Relaxed point defects in U3Zr4P8 (R-3m)

Each is one defect in a periodic cell, named by the atoms that it adds and removes. Nearby atoms may have rearranged, and its site needn't be the most stable one. Unless it was free, the lattice is the bulk crystal's, which may come from another functional.

One interstitial He atom (HeP32U12Zr16, net moment 26.3 μB), relaxed in r2SCAN with the lattice free:
61
Lattice="7.5714 4.3716 -6.4406 0.0002 8.7428 6.4406 7.5716 -4.3715 6.4409" pbc="T T T"
P 5.666 3.306 -4.743
P 9.415 3.31 -4.742
P 7.542 6.552 -4.742
Zr 7.539 2.203 -3.209
Zr 11.327 2.204 -3.209
Zr 9.433 5.482 -3.207
P 7.539 4.388 -1.7
U 3.755 0.02 0.012
U 11.327 0.016 0.01
U 5.646 3.295 0.012
U 9.429 3.289 0.011
U 13.223 3.289 0.011
U 7.532 6.575 0.011
He 11.321 6.578 0.013
U 9.429 9.861 0.011
P 5.667 -1.062 1.699
P 9.417 -1.065 1.698
P 3.755 2.204 1.727
P 7.539 2.18 1.699
P 11.327 2.202 1.722
P 1.883 5.492 1.698
P 5.627 5.492 1.699
P 9.433 5.482 1.707
P 13.218 5.483 1.707
P 3.756 8.74 1.697
P 7.54 8.761 1.722
P 11.326 8.761 1.707
Zr 7.543 -2.168 3.231
Zr 11.328 -2.168 3.231
Zr 5.648 1.111 3.235
Zr 9.435 1.109 3.231
Zr 13.219 1.109 3.231
Zr 3.755 4.39 3.234
Zr 7.54 4.389 3.232
Zr 11.326 4.389 3.228
Zr 15.112 4.39 3.231
Zr 5.647 7.669 3.231
Zr 9.433 7.668 3.228
Zr 13.22 7.669 3.228
P 7.542 0.017 4.741
P 3.755 6.577 4.741
P 11.327 6.575 4.736
P 3.754 0.019 4.756
P 11.327 0.037 4.765
P 1.861 3.297 4.754
P 5.647 3.296 4.756
P 9.455 3.286 4.764
P 13.198 3.286 4.763
P 7.543 6.598 4.764
P 5.666 9.843 4.765
P 9.415 9.841 4.764
U 9.436 -1.076 6.453
U 7.549 2.204 6.452
U 5.652 5.49 6.452
U 9.436 5.483 6.451
U 13.218 5.483 6.45
P 7.543 4.39 8.162
Zr 9.435 3.298 9.672
P 7.539 2.227 11.204
P 5.668 5.469 11.204
P 9.417 5.472 11.205
